Relaxed structures from a DFT study of the etch step (*N)2(*NH)Si(CH3) + HF(g) → (*N)2SiF(CH3)···*NH2 (HF adding across the Si-N back bond (to *NH)) on β-Si3N4(0001) with 6.0 NH2 and 6.0 NH per nm²

They can include metastable forms, forms that only their symmetry keeps from distorting, and reference structures, such as a clean host or a free molecule. Many lattices were held, and may come from another functional. Learned potentials proposed many of the starting structures, and made any amorphous part.

A slab (1 C, 1 F, 47 H, 68 N and 45 Si atoms), relaxed in r2SCAN+rVV10 with the first 60 atoms held:
162
Lattice="13.1581 0 0 -6.5791 11.3953 0 0 0 25" pbc="T T F"
H 10.907 0.976 6
H 6.859 1.361 6
H 1.971 1.461 6
H 4.328 4.775 6
H 0.28 5.159 6
H 8.55 5.26 6
H -2.251 8.573 6
H 6.859 8.958 6
H 1.971 9.058 6
H 4.546 1.866 6.36
H -0.657 2.727 6.36
H 9.269 3.005 6.359
H -2.033 5.664 6.36
H 5.922 6.525 6.36
H 2.689 6.803 6.359
H 4.546 9.463 6.36
H -0.657 10.323 6.36
H -3.89 10.602 6.359
N 8.772 0 7.197
Si 10.487 0.212 7.197
Si 7.731 1.379 7.197
Si 1.52 2.207 7.197
N -0.203 2.392 7.197
N 4.609 2.426 7.197
N 8.752 2.779 7.197
N 2.193 3.798 7.197
Si 3.908 4.011 7.197
Si 1.152 5.177 7.197
Si 8.099 6.006 7.197
N -1.97 6.225 7.197
N 6.376 6.191 7.197
N 2.173 6.577 7.197
N -4.386 7.597 7.197
Si -2.672 7.809 7.197
Si 7.731 8.975 7.197
Si 1.52 9.804 7.197
N -0.203 9.989 7.197
N 4.609 10.023 7.197
N -4.406 10.375 7.197
N 4.386 0 8.649
N 10.985 1.02 8.649
N 1.97 1.372 8.649
N 6.783 1.406 8.649
Si 5.059 1.591 8.649
Si -1.152 2.42 8.649
Si 9.251 3.586 8.649
N -2.193 3.799 8.649
N 4.406 4.818 8.649
N 0.203 5.205 8.649
N 8.549 5.171 8.649
Si -1.52 5.389 8.649
Si 5.427 6.218 8.649
Si 2.672 7.384 8.649
N 4.386 7.597 8.649
N -2.173 8.617 8.649
N 1.97 8.969 8.649
N 6.782 9.003 8.649
Si 5.059 9.188 8.649
Si -1.152 10.017 8.649
Si -3.908 11.183 8.649
Si 10.489 0.204 10.105
Si 7.741 1.385 10.093
Si 1.514 2.206 10.105
N -0.219 2.374 10.116
N 4.605 2.419 10.085
N 8.767 2.787 10.093
N 2.19 3.799 10.116
Si 3.907 4.007 10.093
Si 1.161 5.19 10.098
Si 8.089 6.005 10.1
N -1.968 6.199 10.098
N 6.364 6.194 10.091
N 2.181 6.592 10.098
N 8.77 7.595 10.123
Si -2.669 7.79 10.098
Si 7.736 8.984 10.102
Si 1.505 9.805 10.101
N -0.22 9.987 10.092
N 4.622 10.017 10.101
N -4.406 10.39 10.092
N 2.194 11.394 10.111
N 6.78 1.405 11.526
Si 5.068 1.585 11.53
N 4.399 4.829 11.533
N 0.211 5.202 11.548
N 8.549 5.17 11.547
Si 5.418 6.221 11.547
N -2.18 8.593 11.547
Si -1.174 9.995 11.545
N 10.961 1.004 11.575
N 1.989 1.383 11.556
Si -1.151 2.371 11.588
Si 9.251 3.589 11.559
Si -1.506 5.373 11.561
Si 2.666 7.413 11.559
N 1.944 8.976 11.553
N 6.795 9.006 11.557
Si 5.077 9.201 11.568
Si -3.91 11.188 11.555
N -2.194 11.392 11.642
N -2.174 3.773 11.693
N 4.387 7.611 11.658
N 4.597 2.496 12.893
N 8.699 2.734 12.93
N 6.425 6.202 12.931
N -2.001 6.25 12.94
N 2.153 6.553 12.947
N -0.19 9.964 12.931
N 4.575 10.095 12.942
N -4.408 10.313 12.929
Si 10.406 0.23 13.037
Si 7.687 1.357 12.991
Si 1.648 2.214 13.041
N -0.12 2.26 13.02
Si 3.908 4.054 12.994
Si 1.14 5.178 13.005
Si 8.123 5.996 13.01
Si -2.678 7.819 13.016
Si 7.729 8.949 13.019
Si 1.501 9.792 13.026
N 2.204 3.838 13.104
N 2.131 11.382 13.095
N 8.776 7.582 13.163
H 9.443 2.691 13.628
H -2.416 5.62 13.628
H 2.909 6.497 13.631
H 6.075 6.87 13.619
H -3.676 10.296 13.638
H 4.596 1.912 13.718
H -0.458 2.957 13.694
H -0.58 10.55 13.664
H 4.591 9.509 13.769
H -0.157 0.98 13.902
N 6.721 1.303 14.432
N 4.331 4.92 14.426
N 0.148 5.035 14.411
N 8.683 5.174 14.423
N -2.253 8.708 14.437
N 6.731 8.863 14.436
N 10.609 1.152 14.492
N 1.861 9.051 14.534
F -0.098 0.278 14.628
H 8.374 4.226 14.582
H 5.307 5.121 14.592
H -0.526 5.767 14.589
H 1.721 8.05 14.589
H -1.271 8.837 14.641
C 2.216 1.548 14.704
H 6.406 9.775 14.742
H 2.238 0.472 14.842
H 6.336 2.168 14.786
H 11.464 1.111 15.025
H 3.181 1.976 14.981
H 2.706 9.314 15.019
H 9.815 1.022 15.106
H 7.118 0.754 15.184
H 7.219 8.417 15.203
H 3.855 4.623 15.267
H 0.648 4.78 15.254
H 8.675 5.722 15.273
H -2.761 8.424 15.266
H 1.492 1.943 15.427

A slab (1 C, 1 F, 47 H, 68 N and 45 Si atoms), relaxed in r2SCAN+rVV10 with the first 60 atoms held:
162
Lattice="13.1581 0 0 -6.5791 11.3953 0 0 0 25" pbc="T T F"
H 10.907 0.976 6
H 6.859 1.361 6
H 1.971 1.461 6
H 4.328 4.775 6
H 0.28 5.159 6
H 8.55 5.26 6
H -2.251 8.573 6
H 6.859 8.958 6
H 1.971 9.058 6
H 4.546 1.866 6.36
H -0.657 2.727 6.36
H 9.269 3.005 6.359
H -2.033 5.664 6.36
H 5.922 6.525 6.36
H 2.689 6.803 6.359
H 4.546 9.463 6.36
H -0.657 10.323 6.36
H -3.89 10.602 6.359
N 8.772 0 7.197
Si 10.487 0.212 7.197
Si 7.731 1.379 7.197
Si 1.52 2.207 7.197
N -0.203 2.392 7.197
N 4.609 2.426 7.197
N 8.752 2.779 7.197
N 2.193 3.798 7.197
Si 3.908 4.011 7.197
Si 1.152 5.177 7.197
Si 8.099 6.006 7.197
N -1.97 6.225 7.197
N 6.376 6.191 7.197
N 2.173 6.577 7.197
N -4.386 7.597 7.197
Si -2.672 7.809 7.197
Si 7.731 8.975 7.197
Si 1.52 9.804 7.197
N -0.203 9.989 7.197
N 4.609 10.023 7.197
N -4.406 10.375 7.197
N 4.386 0 8.649
N 10.985 1.02 8.649
N 1.97 1.372 8.649
N 6.783 1.406 8.649
Si 5.059 1.591 8.649
Si -1.152 2.42 8.649
Si 9.251 3.586 8.649
N -2.193 3.799 8.649
N 4.406 4.818 8.649
N 0.203 5.205 8.649
N 8.549 5.171 8.649
Si -1.52 5.389 8.649
Si 5.427 6.218 8.649
Si 2.672 7.384 8.649
N 4.386 7.597 8.649
N -2.173 8.617 8.649
N 1.97 8.969 8.649
N 6.782 9.003 8.649
Si 5.059 9.188 8.649
Si -1.152 10.017 8.649
Si -3.908 11.183 8.649
Si 10.501 0.198 10.106
Si 7.74 1.381 10.097
Si 1.518 2.194 10.139
N -0.221 2.405 10.111
N 4.618 2.412 10.091
N 8.751 2.791 10.09
N 2.189 3.789 10.115
Si 3.906 3.994 10.097
Si 1.16 5.18 10.095
Si 8.075 6.009 10.101
N -1.971 6.218 10.08
N 6.351 6.174 10.101
N 2.177 6.586 10.09
N 8.769 7.595 10.13
Si -2.669 7.802 10.098
Si 7.742 8.989 10.104
Si 1.512 9.799 10.105
N -0.211 9.985 10.088
N 4.625 10.009 10.104
N -4.389 10.382 10.085
N 2.204 11.393 10.128
Si 5.086 1.583 11.544
Si -1.228 2.449 11.507
Si 9.209 3.614 11.545
N 0.199 5.203 11.541
Si -1.515 5.407 11.535
Si -1.155 9.995 11.548
Si -3.893 11.189 11.547
N 10.994 1.011 11.576
N 1.921 1.345 11.598
N 6.806 1.416 11.551
N 10.922 3.829 11.605
N 4.38 4.774 11.564
N 8.499 5.179 11.561
Si 5.397 6.169 11.561
Si 2.673 7.396 11.55
N 4.394 7.575 11.629
N -2.15 8.58 11.552
N 1.962 8.97 11.555
N 6.814 9.011 11.569
Si 5.09 9.159 11.553
N -2.173 11.394 11.618
N 4.573 2.438 12.929
N 8.743 2.724 12.929
N -2.031 6.242 12.926
N 2.189 6.495 12.919
N -0.149 9.997 12.925
N 4.561 10.016 12.924
N -4.258 10.233 12.892
Si 10.484 0.176 13.024
Si 7.728 1.347 13.015
N -0.319 2.623 13.045
Si 3.79 3.96 12.997
Si 1.169 5.13 12.985
Si 8.095 6.001 13.031
N 6.398 6.197 12.955
Si -2.685 7.818 13.018
Si 7.77 8.977 13.018
Si 1.544 9.794 13.035
N 2.093 3.698 13.109
Si 1.403 1.954 13.189
N 8.766 7.574 13.201
N 2.205 11.39 13.151
H -0.418 3.584 13.413
F 0.418 0.498 13.533
H 4.291 1.782 13.647
H -2.433 5.603 13.61
H 2.939 6.443 13.61
H -3.515 10.198 13.585
H -0.512 10.626 13.64
H -0.918 2.09 13.702
H 9.431 2.821 13.669
H 6.001 6.81 13.662
H 4.875 9.558 13.774
N 6.755 1.283 14.434
N 4.233 4.87 14.412
N 0.133 5.114 14.379
N 8.65 5.152 14.437
N -2.211 8.688 14.435
N 11.015 0.967 14.482
H -0.489 5.898 14.521
H 1.642 8.015 14.525
N 1.873 9.002 14.525
N 6.788 9.064 14.459
H 8.242 4.245 14.622
H 5.224 5.011 14.566
H -1.224 8.856 14.58
H 6.138 2.049 14.66
H 6.669 10.039 14.722
H 11.888 0.617 14.861
C 2.196 1.585 14.874
H 2.808 9.11 14.895
H 2.463 0.533 15
H 10.314 1.038 15.207
H 3.029 2.227 15.172
H 0.582 4.82 15.236
H 7.222 8.577 15.234
H 7.168 0.857 15.251
H 3.772 4.574 15.263
H 8.666 5.717 15.277
H -2.661 8.384 15.288
H 1.388 1.779 15.596

A slab (1 C, 1 F, 47 H, 68 N and 45 Si atoms), relaxed in r2SCAN+rVV10 with the first 60 atoms held:
162
Lattice="13.1581 0 0 -6.5791 11.3953 0 0 0 25" pbc="T T F"
H 10.907 0.976 6
H 6.859 1.361 6
H 1.971 1.461 6
H 4.328 4.775 6
H 0.28 5.159 6
H 8.55 5.26 6
H -2.251 8.573 6
H 6.859 8.958 6
H 1.971 9.058 6
H 4.546 1.866 6.36
H -0.657 2.727 6.36
H 9.269 3.005 6.359
H -2.033 5.664 6.36
H 5.922 6.525 6.36
H 2.689 6.803 6.359
H 4.546 9.463 6.36
H -0.657 10.323 6.36
H -3.89 10.602 6.359
N 8.772 0 7.197
Si 10.487 0.212 7.197
Si 7.731 1.379 7.197
Si 1.52 2.207 7.197
N -0.203 2.392 7.197
N 4.609 2.426 7.197
N 8.752 2.779 7.197
N 2.193 3.798 7.197
Si 3.908 4.011 7.197
Si 1.152 5.177 7.197
Si 8.099 6.006 7.197
N -1.97 6.225 7.197
N 6.376 6.191 7.197
N 2.173 6.577 7.197
N -4.386 7.597 7.197
Si -2.672 7.809 7.197
Si 7.731 8.975 7.197
Si 1.52 9.804 7.197
N -0.203 9.989 7.197
N 4.609 10.023 7.197
N -4.406 10.375 7.197
N 4.386 0 8.649
N 10.985 1.02 8.649
N 1.97 1.372 8.649
N 6.783 1.406 8.649
Si 5.059 1.591 8.649
Si -1.152 2.42 8.649
Si 9.251 3.586 8.649
N -2.193 3.799 8.649
N 4.406 4.818 8.649
N 0.203 5.205 8.649
N 8.549 5.171 8.649
Si -1.52 5.389 8.649
Si 5.427 6.218 8.649
Si 2.672 7.384 8.649
N 4.386 7.597 8.649
N -2.173 8.617 8.649
N 1.97 8.969 8.649
N 6.782 9.003 8.649
Si 5.059 9.188 8.649
Si -1.152 10.017 8.649
Si -3.908 11.183 8.649
Si 10.496 0.199 10.1
Si 7.739 1.385 10.101
Si 1.506 2.206 10.105
N -0.22 2.39 10.097
N 4.616 2.413 10.095
N 8.762 2.788 10.095
N 2.191 3.796 10.126
Si 3.911 3.999 10.1
Si 1.159 5.188 10.1
Si 8.086 6.008 10.103
N -1.961 6.215 10.092
N 6.36 6.186 10.094
N 2.18 6.589 10.093
N -4.386 7.598 10.128
Si -2.666 7.799 10.101
Si 7.738 8.987 10.101
Si 1.505 9.802 10.102
N -0.219 9.989 10.095
N 4.62 10.01 10.096
N -4.401 10.39 10.093
N 2.198 11.392 10.131
Si 5.078 1.581 11.547
N 4.382 -0.001 11.648
N 10.997 1.003 11.563
N 1.943 1.372 11.562
N 6.795 1.399 11.551
Si -1.163 2.419 11.556
Si 9.248 3.608 11.55
N -2.192 3.806 11.64
N 4.403 4.798 11.554
N 0.217 5.219 11.553
N 8.537 5.181 11.555
Si -1.502 5.394 11.553
Si 5.417 6.197 11.556
Si 2.667 7.396 11.555
N 4.386 7.589 11.644
N -2.167 8.599 11.554
N 1.948 8.969 11.557
N 6.793 9.012 11.553
Si 5.076 9.173 11.552
Si -1.167 10.005 11.556
Si -3.917 11.195 11.557
N 4.573 2.459 12.924
N 8.745 2.723 12.913
N 6.42 6.199 12.938
N -2.009 6.257 12.937
N 2.176 6.523 12.94
N -0.165 10.017 12.941
N 4.544 10.027 12.935
N -4.408 10.313 12.927
Si 10.456 0.202 12.994
Si 7.719 1.368 13.02
Si 1.528 2.192 13.04
N -0.177 2.444 12.958
Si 3.891 4.023 13.018
Si 1.149 5.159 13.014
Si 8.115 5.998 13.028
Si -2.684 7.827 13.018
Si 7.725 8.952 13.016
Si 1.526 9.8 13.019
N 2.191 3.791 13.161
N 8.772 7.591 13.175
N 2.184 11.392 13.173
H -0.46 3.209 13.578
H -2.431 5.62 13.614
H 2.934 6.475 13.622
H 6.081 6.872 13.628
H 4.095 9.388 13.594
H -3.687 10.303 13.647
H -0.508 10.681 13.636
H 4.398 1.841 13.706
H 9.284 2.915 13.75
H 11.938 1.428 14.291
N 6.741 1.333 14.449
N 4.331 4.907 14.432
N 0.143 5.074 14.414
N 8.686 5.206 14.444
N -2.248 8.726 14.428
N 6.715 8.867 14.415
N 2.096 8.978 14.428
N 11.033 0.984 14.479
H 6.024 9.595 14.531
H 6.189 2.171 14.586
H 5.309 5.118 14.578
H -0.531 5.813 14.561
H 1.791 8.022 14.559
H -1.267 8.916 14.579
C 1.876 1.313 14.654
H 8.406 4.282 14.738
H 1.227 0.443 14.774
H 2.902 0.971 14.817
H 11.191 0.26 15.177
H 10.137 1.849 15.2
H 8.823 5.805 15.246
H 7.343 1.219 15.26
H 3.879 4.608 15.285
H 0.616 4.82 15.271
H -2.7 8.42 15.279
H 7.202 8.674 15.28
H 2.006 9.514 15.283
H 1.643 2.038 15.445
F 9.45 2.427 15.723

A slab (1 C, 1 F, 47 H, 68 N and 45 Si atoms), relaxed in r2SCAN+rVV10 with the first 60 atoms held:
162
Lattice="13.1581 0 0 -6.5791 11.3953 0 0 0 25" pbc="T T F"
H 10.907 0.976 6
H 6.859 1.361 6
H 1.971 1.461 6
H 4.328 4.775 6
H 0.28 5.159 6
H 8.55 5.26 6
H -2.251 8.573 6
H 6.859 8.958 6
H 1.971 9.058 6
H 4.546 1.866 6.36
H -0.657 2.727 6.36
H 9.269 3.005 6.359
H -2.033 5.664 6.36
H 5.922 6.525 6.36
H 2.689 6.803 6.359
H 4.546 9.463 6.36
H -0.657 10.323 6.36
H -3.89 10.602 6.359
N 8.772 0 7.197
Si 10.487 0.212 7.197
Si 7.731 1.379 7.197
Si 1.52 2.207 7.197
N -0.203 2.392 7.197
N 4.609 2.426 7.197
N 8.752 2.779 7.197
N 2.193 3.798 7.197
Si 3.908 4.011 7.197
Si 1.152 5.177 7.197
Si 8.099 6.006 7.197
N -1.97 6.225 7.197
N 6.376 6.191 7.197
N 2.173 6.577 7.197
N -4.386 7.597 7.197
Si -2.672 7.809 7.197
Si 7.731 8.975 7.197
Si 1.52 9.804 7.197
N -0.203 9.989 7.197
N 4.609 10.023 7.197
N -4.406 10.375 7.197
N 4.386 0 8.649
N 10.985 1.02 8.649
N 1.97 1.372 8.649
N 6.783 1.406 8.649
Si 5.059 1.591 8.649
Si -1.152 2.42 8.649
Si 9.251 3.586 8.649
N -2.193 3.799 8.649
N 4.406 4.818 8.649
N 0.203 5.205 8.649
N 8.549 5.171 8.649
Si -1.52 5.389 8.649
Si 5.427 6.218 8.649
Si 2.672 7.384 8.649
N 4.386 7.597 8.649
N -2.173 8.617 8.649
N 1.97 8.969 8.649
N 6.782 9.003 8.649
Si 5.059 9.188 8.649
Si -1.152 10.017 8.649
Si -3.908 11.183 8.649
Si 10.491 0.197 10.093
Si 7.739 1.389 10.101
Si 1.51 2.206 10.104
N -0.218 2.386 10.095
N 4.619 2.412 10.097
N 8.759 2.791 10.096
N 2.192 3.795 10.118
Si 3.91 3.998 10.1
Si 1.159 5.185 10.104
Si 8.086 6.008 10.106
N -1.959 6.214 10.095
N 6.359 6.187 10.094
N 2.177 6.592 10.092
N -4.386 7.598 10.123
Si -2.666 7.797 10.101
Si 7.74 8.987 10.1
Si 1.503 9.803 10.102
N -0.221 9.988 10.097
N 4.62 10.011 10.095
N -4.398 10.39 10.094
N 2.194 11.393 10.132
Si -1.166 2.418 11.547
N 10.984 1.007 11.55
N 1.948 1.374 11.562
N 6.8 1.401 11.558
Si 5.079 1.583 11.553
Si 9.244 3.616 11.55
N -2.193 3.802 11.631
N 4.396 4.801 11.551
N 0.223 5.208 11.56
N 8.533 5.186 11.561
Si -1.493 5.385 11.55
Si 5.41 6.198 11.552
Si 2.667 7.4 11.551
N 4.385 7.596 11.641
N -2.167 8.592 11.558
N 1.954 8.978 11.558
N 6.796 9.014 11.552
Si 5.081 9.175 11.551
Si -1.169 10 11.558
Si -3.918 11.195 11.559
N 4.384 -0.001 11.656
N -0.178 2.411 12.944
N 4.584 2.471 12.927
N 8.755 2.723 12.921
N -2.012 6.248 12.932
N 6.405 6.195 12.932
N 2.17 6.534 12.93
N -0.161 10.014 12.942
N 4.559 10.044 12.934
N -4.414 10.315 12.931
Si 10.456 0.207 12.974
Si 7.726 1.373 13.022
Si 1.525 2.195 13.037
Si 3.884 4.031 13.021
Si 1.155 5.166 13.039
Si 8.095 6.006 13.043
Si -2.688 7.817 13.022
Si 7.723 8.948 13.02
Si 1.53 9.796 13.025
N 2.184 3.787 13.146
N 8.767 0 13.201
N 8.773 7.589 13.16
H 2.912 6.507 13.629
H 6.052 6.842 13.637
H 4.132 9.407 13.608
H -0.52 10.663 13.639
H 4.393 1.854 13.706
H -0.601 2.993 13.662
H 9.317 2.966 13.732
H -2.195 5.607 13.696
H -3.699 10.312 13.656
N 6.745 1.338 14.449
N 4.303 4.908 14.438
N -2.246 8.701 14.438
N 6.726 8.851 14.42
N 2.096 8.972 14.434
H 12.066 0.908 14.501
N 11.05 0.995 14.472
N 8.384 5.217 14.541
N 0.319 5.296 14.531
H 6.183 2.156 14.643
H 7.962 4.3 14.621
H -0.341 6.06 14.591
H 1.799 8.013 14.565
H -1.265 8.879 14.6
H 6.054 9.578 14.611
C 1.874 1.326 14.659
H 5.263 5.134 14.65
H 1.256 0.434 14.782
H 2.908 1.015 14.832
H 10.911 2.318 14.751
H 9.308 5.164 14.948
F 10.889 3.379 14.977
H -0.076 4.49 14.998
H 10.669 0.484 15.266
H 7.244 1.049 15.281
H 3.745 4.731 15.261
H -2.716 8.402 15.283
H 7.175 8.506 15.257
H 2.004 9.5 15.292
H 1.622 2.05 15.446

A slab (1 C, 1 F, 47 H, 68 N and 45 Si atoms), relaxed in r2SCAN+rVV10 with the first 60 atoms held:
162
Lattice="13.1581 0 0 -6.5791 11.3953 0 0 0 25" pbc="T T F"
H 10.907 0.976 6
H 6.859 1.361 6
H 1.971 1.461 6
H 4.328 4.775 6
H 0.28 5.159 6
H 8.55 5.26 6
H -2.251 8.573 6
H 6.859 8.958 6
H 1.971 9.058 6
H 4.546 1.866 6.36
H -0.657 2.727 6.36
H 9.269 3.005 6.359
H -2.033 5.664 6.36
H 5.922 6.525 6.36
H 2.689 6.803 6.359
H 4.546 9.463 6.36
H -0.657 10.323 6.36
H -3.89 10.602 6.359
N 8.772 0 7.197
Si 10.487 0.212 7.197
Si 7.731 1.379 7.197
Si 1.52 2.207 7.197
N -0.203 2.392 7.197
N 4.609 2.426 7.197
N 8.752 2.779 7.197
N 2.193 3.798 7.197
Si 3.908 4.011 7.197
Si 1.152 5.177 7.197
Si 8.099 6.006 7.197
N -1.97 6.225 7.197
N 6.376 6.191 7.197
N 2.173 6.577 7.197
N -4.386 7.597 7.197
Si -2.672 7.809 7.197
Si 7.731 8.975 7.197
Si 1.52 9.804 7.197
N -0.203 9.989 7.197
N 4.609 10.023 7.197
N -4.406 10.375 7.197
N 4.386 0 8.649
N 10.985 1.02 8.649
N 1.97 1.372 8.649
N 6.783 1.406 8.649
Si 5.059 1.591 8.649
Si -1.152 2.42 8.649
Si 9.251 3.586 8.649
N -2.193 3.799 8.649
N 4.406 4.818 8.649
N 0.203 5.205 8.649
N 8.549 5.171 8.649
Si -1.52 5.389 8.649
Si 5.427 6.218 8.649
Si 2.672 7.384 8.649
N 4.386 7.597 8.649
N -2.173 8.617 8.649
N 1.97 8.969 8.649
N 6.782 9.003 8.649
Si 5.059 9.188 8.649
Si -1.152 10.017 8.649
Si -3.908 11.183 8.649
Si 10.496 0.199 10.102
Si 7.741 1.388 10.099
Si 1.506 2.208 10.102
N -0.219 2.389 10.095
N 4.616 2.414 10.096
N 8.759 2.792 10.094
N 2.192 3.798 10.129
Si 3.912 4.001 10.101
Si 1.158 5.189 10.102
Si 8.084 6.006 10.102
N -1.962 6.212 10.094
N 6.359 6.188 10.095
N 2.181 6.59 10.094
N -4.386 7.596 10.131
Si -2.665 7.797 10.101
Si 7.738 8.987 10.102
Si 1.507 9.804 10.102
N -0.218 9.989 10.094
N 4.619 10.01 10.095
N -4.398 10.388 10.092
N 2.196 11.394 10.13
Si 5.081 1.583 11.548
N 4.39 -0.001 11.648
N 10.99 1.002 11.557
N 1.956 1.374 11.557
N 6.798 1.411 11.553
Si -1.166 2.41 11.556
Si 9.245 3.603 11.555
N -2.195 3.8 11.645
N 4.407 4.802 11.556
N 0.215 5.218 11.555
N 8.528 5.174 11.556
Si -1.505 5.387 11.556
Si 5.416 6.206 11.557
Si 2.668 7.399 11.555
N 4.386 7.596 11.647
N -2.166 8.598 11.554
N 1.95 8.971 11.555
N 6.795 9.017 11.556
Si 5.076 9.184 11.557
Si -1.162 10.002 11.554
Si -3.909 11.195 11.552
N -0.164 2.433 12.938
N 4.578 2.464 12.925
N 8.753 2.724 12.936
N 6.42 6.218 12.94
N -2.016 6.252 12.938
N 2.173 6.521 12.936
N -0.157 10.012 12.937
N 4.558 10.048 12.936
N -4.393 10.313 12.925
Si 10.475 0.226 13.021
Si 7.728 1.361 13.014
Si 1.531 2.203 13.022
Si 3.897 4.029 13.021
Si 1.146 5.157 13.016
Si 8.115 6.008 13.02
Si -2.684 7.825 13.018
Si 7.724 8.963 13.02
Si 1.537 9.801 13.019
N 2.197 3.794 13.172
N 8.77 7.597 13.182
N 2.19 11.391 13.181
H 9.512 2.668 13.617
H -0.493 3.131 13.607
H -2.441 5.619 13.618
H 2.927 6.484 13.623
H 6.086 6.907 13.617
H 4.146 9.412 13.621
H -3.653 10.279 13.627
H -0.511 10.671 13.63
H 4.422 1.847 13.712
N 10.908 1.137 14.422
N 6.732 1.317 14.438
N 4.34 4.913 14.432
N 0.145 5.078 14.421
N 8.682 5.176 14.423
N -2.242 8.728 14.426
N 6.726 8.901 14.427
N 2.097 8.97 14.424
H 11.885 1.377 14.522
H 1.269 0.365 14.592
C 1.84 1.298 14.638
H 6.218 2.164 14.646
H 8.391 4.216 14.552
H 5.313 5.149 14.569
H -0.53 5.818 14.56
H 1.783 8.02 14.569
H -1.257 8.906 14.569
H 6.051 9.641 14.567
H 2.87 1.036 14.894
H 10.544 0.768 15.292
H 7.248 1.018 15.257
H 3.886 4.632 15.29
H 0.627 4.844 15.279
H 8.619 5.705 15.283
H -2.686 8.409 15.277
H 7.215 8.696 15.289
H 2.08 9.507 15.28
H 1.459 1.975 15.417
H 0.604 0.316 16.181
F -6.556 11.388 16.835

A slab (1 C, 1 F, 47 H, 68 N and 45 Si atoms), relaxed in r2SCAN+rVV10 with the first 60 atoms held:
162
Lattice="13.1581 0 0 -6.5791 11.3953 0 0 0 25" pbc="T T F"
H 10.907 0.976 6
H 6.859 1.361 6
H 1.971 1.461 6
H 4.328 4.775 6
H 0.28 5.159 6
H 8.55 5.26 6
H -2.251 8.573 6
H 6.859 8.958 6
H 1.971 9.058 6
H 4.546 1.866 6.36
H -0.657 2.727 6.36
H 9.269 3.005 6.359
H -2.033 5.664 6.36
H 5.922 6.525 6.36
H 2.689 6.803 6.359
H 4.546 9.463 6.36
H -0.657 10.323 6.36
H -3.89 10.602 6.359
N 8.772 0 7.197
Si 10.487 0.212 7.197
Si 7.731 1.379 7.197
Si 1.52 2.207 7.197
N -0.203 2.392 7.197
N 4.609 2.426 7.197
N 8.752 2.779 7.197
N 2.193 3.798 7.197
Si 3.908 4.011 7.197
Si 1.152 5.177 7.197
Si 8.099 6.006 7.197
N -1.97 6.225 7.197
N 6.376 6.191 7.197
N 2.173 6.577 7.197
N -4.386 7.597 7.197
Si -2.672 7.809 7.197
Si 7.731 8.975 7.197
Si 1.52 9.804 7.197
N -0.203 9.989 7.197
N 4.609 10.023 7.197
N -4.406 10.375 7.197
N 4.386 0 8.649
N 10.985 1.02 8.649
N 1.97 1.372 8.649
N 6.783 1.406 8.649
Si 5.059 1.591 8.649
Si -1.152 2.42 8.649
Si 9.251 3.586 8.649
N -2.193 3.799 8.649
N 4.406 4.818 8.649
N 0.203 5.205 8.649
N 8.549 5.171 8.649
Si -1.52 5.389 8.649
Si 5.427 6.218 8.649
Si 2.672 7.384 8.649
N 4.386 7.597 8.649
N -2.173 8.617 8.649
N 1.97 8.969 8.649
N 6.782 9.003 8.649
Si 5.059 9.188 8.649
Si -1.152 10.017 8.649
Si -3.908 11.183 8.649
Si 10.504 0.194 10.108
Si 7.739 1.382 10.098
Si 1.519 2.194 10.138
N -0.22 2.404 10.11
N 4.618 2.414 10.09
N 8.753 2.788 10.09
N 2.19 3.79 10.115
Si 3.907 3.996 10.098
Si 1.159 5.179 10.095
Si 8.073 6.01 10.101
N -1.971 6.219 10.079
N 6.348 6.178 10.102
N 2.176 6.586 10.09
N 8.768 7.595 10.133
Si -2.67 7.802 10.098
Si 7.741 8.991 10.104
Si 1.51 9.8 10.103
N -0.212 9.989 10.09
N 4.628 10.008 10.1
N -4.389 10.381 10.085
N 2.204 11.393 10.14
Si 5.078 1.583 11.543
Si -1.225 2.449 11.508
Si 9.211 3.616 11.541
N 0.198 5.204 11.541
Si -1.516 5.407 11.534
Si 2.672 7.391 11.55
Si -1.161 9.998 11.548
N 11.006 1.002 11.58
N 1.925 1.348 11.594
N 6.802 1.419 11.554
N 10.923 3.828 11.599
N 4.38 4.778 11.565
N 8.499 5.177 11.559
Si 5.398 6.175 11.568
N 4.389 7.584 11.639
N -2.145 8.579 11.552
N 1.951 8.964 11.556
N 6.81 9.022 11.565
Si 5.091 9.166 11.557
Si -3.902 11.186 11.552
N -2.18 11.394 11.62
N 4.559 2.435 12.927
N 8.754 2.718 12.924
N -2.033 6.239 12.925
N 2.185 6.498 12.922
N -0.156 10.018 12.932
N 4.543 10.014 12.93
N -4.268 10.227 12.897
Si 10.477 0.183 13.026
Si 7.723 1.357 13.016
N -0.321 2.632 13.043
Si 3.786 3.964 12.999
Si 1.167 5.131 12.987
Si 8.092 6.002 13.028
N 6.397 6.203 12.958
Si -2.689 7.816 13.014
Si 7.753 8.971 13.025
Si 1.535 9.796 13.018
N 2.09 3.7 13.111
Si 1.395 1.951 13.185
N 8.769 7.575 13.196
N 2.191 11.393 13.185
H -0.422 3.592 13.412
F 0.416 0.506 13.501
H 4.238 1.776 13.627
H -2.447 5.601 13.604
H 2.944 6.433 13.602
H 6.065 6.9 13.627
H 4.133 9.378 13.615
H -3.525 10.194 13.59
H -0.508 10.682 13.621
H -0.922 2.095 13.701
H 9.437 2.828 13.666
N 6.731 1.315 14.429
N 4.229 4.879 14.405
N 0.131 5.118 14.381
N 8.651 5.145 14.433
N -2.209 8.686 14.431
N 6.738 8.916 14.423
N 2.09 8.956 14.419
N 11.023 0.994 14.471
H 5.209 5.102 14.525
H -0.5 5.895 14.519
H 1.801 7.994 14.535
H 6.129 9.717 14.526
H 6.085 2.078 14.578
H 8.221 4.246 14.606
H -1.221 8.864 14.552
H 11.88 0.609 14.855
C 2.186 1.578 14.871
H 2.465 0.528 14.983
H 10.33 1.116 15.197
H 3.008 2.227 15.183
H 0.579 4.824 15.239
H 7.19 1.033 15.284
H 3.802 4.581 15.272
H 8.616 5.715 15.27
H -2.636 8.361 15.288
H 7.258 8.758 15.278
H 2.047 9.473 15.286
H 1.371 1.745 15.591
